Relaxed surfaces of W2O4I2Br3Li (P-1)

Miller indices refer to the conventional cell with roughly a = 19.8 Å, b = 7.7 Å, c = 7.5 Å, alpha = 90.0°, beta = 95.4°, gamma = 95.6°. A slab's termination, or an adsorbate's site, needn't be the most stable one. Unless it was free, the lattice is the bulk crystal's, which may come from another functional.

A (100) slab (12 Br, 8 I, 4 Li, 16 O and 8 W atoms), relaxed in r2SCAN+rVV10 with the first 20 atoms held:
48
Lattice="7.4423 0 0 0 7.671 0 0 0 31.2499" pbc="T T F"
O 5.784 0.072 12.941
W 1.858 1.681 12.917
O 3.73 1.717 12.936
O 0.009 2.118 12.936
W 5.579 2.154 12.917
O 2.063 3.763 12.941
O 5.382 3.907 12.941
W 1.866 5.517 12.917
O 7.437 5.553 12.936
O 3.715 5.953 12.936
W 5.587 5.989 12.917
O 1.661 7.599 12.941
I 1.86 1.88 15.608
I 5.581 1.956 15.608
I 1.864 5.715 15.608
I 5.585 5.791 15.608
I 3.727 0.038 18.741
I 0.009 3.797 18.741
I 3.73 3.873 18.741
I 0.006 7.633 18.741
Li 1.862 1.914 7.329
Li 5.583 1.917 7.329
Br 0.001 3.833 7.343
Br 3.723 3.834 7.339
Li 1.862 5.75 7.329
Li 5.583 5.753 7.329
Br 0.001 7.669 7.339
Br 3.723 7.669 7.343
Br 1.858 1.9 10.469
Br 5.579 1.936 10.469
Br 1.866 5.735 10.469
Br 5.587 5.771 10.469
W 3.73 0.238 21.435
O 5.599 0.2 21.416
O 0.21 1.845 21.41
O 3.53 1.991 21.41
W 0.01 3.597 21.435
O 5.583 3.636 21.416
O 1.862 4.036 21.416
W 3.731 4.073 21.435
O 7.251 5.68 21.411
O 3.931 5.826 21.411
W 0.009 7.433 21.435
O 1.878 7.471 21.415
Br 3.726 0.028 23.883
Br 0.014 3.808 23.883
Br 3.734 3.862 23.883
Br 0.006 7.645 23.883

A (100) slab (12 Br, 8 I, 4 Li, 16 O and 8 W atoms), relaxed in r2SCAN+rVV10:
48
Lattice="7.4423 0 0 0 7.671 0 0 0 31.2168" pbc="T T F"
I 1.858 1.878 7.37
I 5.579 1.958 7.37
I 1.861 5.713 7.37
I 5.582 5.794 7.37
O 5.781 0.072 10.039
O 3.727 1.718 10.044
O 0.006 2.118 10.044
O 2.06 3.764 10.039
O 5.38 3.907 10.039
O 7.434 5.554 10.044
O 3.713 5.953 10.044
O 1.659 7.6 10.039
W 1.855 1.683 10.061
W 5.576 2.153 10.061
W 1.864 5.518 10.061
W 5.585 5.989 10.061
Br 1.855 1.898 12.509
Br 5.577 1.938 12.509
Br 1.863 5.734 12.509
Br 5.584 5.773 12.509
Br 0 0 15.608
Br 3.721 0 15.608
Li 1.86 1.914 15.608
Li 5.582 1.921 15.608
Br 0 3.836 15.608
Br 3.721 3.836 15.608
Li 1.861 5.75 15.608
Li 5.582 5.757 15.608
Br 1.858 1.898 18.708
Br 5.579 1.937 18.708
Br 1.866 5.733 18.708
Br 5.587 5.773 18.708
O 5.784 0.071 21.178
W 1.857 1.682 21.156
O 3.73 1.718 21.173
O 0.008 2.117 21.173
W 5.579 2.153 21.156
O 2.063 3.764 21.178
O 5.383 3.907 21.178
W 1.867 5.518 21.156
O 7.437 5.553 21.173
O 3.715 5.953 21.173
W 5.588 5.988 21.156
O 1.661 7.599 21.178
I 1.86 1.877 23.847
I 5.581 1.958 23.847
I 1.864 5.713 23.847
I 5.585 5.793 23.847
